Relaxed surfaces of TbNiAl2 (Cmcm)

Miller indices refer to the conventional cell with roughly a = 4.1 Å, b = 10.2 Å, c = 6.9 Å. A slab's termination, or an adsorbate's site, needn't be the most stable one. Unless it was free, the lattice is the bulk crystal's, which may come from another functional.

A (010) slab with N added as an adsorbate (Al16NNi8Tb8), relaxed in RPBE with the first 18 atoms held:
33
Lattice="4.0886 6.9515 0 -4.0886 6.9515 0 0 0 24.5699" pbc="T T F"
Tb 0 5.214 6.676
Tb 0 12.165 6.676
Al -2.044 7.366 7.571
Al 2.044 7.366 7.571
Al -2.044 10.013 7.571
Al 2.044 10.013 7.571
Ni 0 1.738 8.091
Ni 0 8.689 8.091
Ni -2.044 5.214 8.79
Ni 2.044 5.214 8.79
Al 0 3.838 9.444
Al 0 6.589 9.444
Al 0 10.79 9.444
Al 0 13.541 9.444
Tb -2.044 8.689 10.467
Tb 2.044 8.689 10.467
Tb -2.044 5.214 11.603
Tb 2.044 5.214 11.603
Al 0.004 0.355 12.678
Al -0.009 3.075 12.669
Al -0.004 7.306 12.678
Al 0.009 10.026 12.669
Ni -2.044 8.67 13.204
Ni 2.044 8.652 13.272
Ni -0.004 5.188 13.961
Ni 0.004 12.139 13.961
Al 2.044 3.889 14.426
Al -2.044 3.806 14.462
Al 2.044 6.539 14.493
Al -2.044 6.429 14.617
Tb 0.183 1.645 15.58
Tb -0.183 8.596 15.58
N -2.044 7.629 16.059

A (010) slab with N added as an adsorbate (Al16NNi8Tb8), relaxed in RPBE with the first 18 atoms held:
33
Lattice="4.0886 6.9515 0 -4.0886 6.9515 0 0 0 24.5699" pbc="T T F"
Tb 0 5.214 6.676
Tb 0 12.165 6.676
Al -2.044 7.366 7.571
Al 2.044 7.366 7.571
Al -2.044 10.013 7.571
Al 2.044 10.013 7.571
Ni 0 1.738 8.091
Ni 0 8.689 8.091
Ni -2.044 5.214 8.79
Ni 2.044 5.214 8.79
Al 0 3.838 9.444
Al 0 6.589 9.444
Al 0 10.79 9.444
Al 0 13.541 9.444
Tb -2.044 8.689 10.467
Tb 2.044 8.689 10.467
Tb -2.044 5.214 11.603
Tb 2.044 5.214 11.603
Al -0.019 0.361 12.661
Al -0.019 3.115 12.661
Al 0.019 7.312 12.661
Al 0.019 10.067 12.661
Ni -2.044 8.689 13.175
Ni 2.044 8.689 13.268
Ni 0 5.214 14.048
Ni 0 12.165 14.048
Al 2.044 3.778 14.496
Al -2.044 3.943 14.538
Al 2.044 6.485 14.538
Al -2.044 6.65 14.496
N -2.044 8.689 15.352
Tb -0.137 1.738 15.519
Tb 0.138 8.689 15.519
